Relaxed crystal structures

FeRuO4 (P2/c), relaxed in r2SCAN+U:
{"group": "P2/c", "cell": {"a": 4.49, "b": 5.557, "c": 4.972, "beta": 91.43}, "sites": [["Fe", "2f", 0.5, 0.6578, 0.25], ["Ru", "2e", 0, 0.1572, 0.25], ["O", "4g", 0.2312, 0.1131, 0.9259], ["O", "4g", 0.262, 0.3811, 0.4115]]}

Fe2OsO6 (P42/mnm), relaxed in r2SCAN+U:
{"group": "P4_2/mnm", "cell": {"a": 4.58, "c": 9.045}, "sites": [["Os", "2a", 0, 0, 0], ["Fe", "4e", 0, 0, 0.3327], ["O", "4f", 0.2908, 0.2908, 0], ["O", "8j", 0.3027, 0.3027, 0.3412]]}

Fe2OsO6 (Pbcn), relaxed in r2SCAN+U:
{"group": "Pbcn", "cell": {"a": 4.509, "b": 16.653, "c": 4.993}, "sites": [["Os", "4c", 0, 0.3838, 0.25], ["Fe", "4c", 0, 0.054, 0.25], ["Fe", "4c", 0, 0.7221, 0.25], ["O", "8d", 0.2682, 0.1261, 0.4303], ["O", "8d", 0.2599, 0.4584, 0.4013], ["O", "8d", 0.271, 0.7979, 0.4158]]}
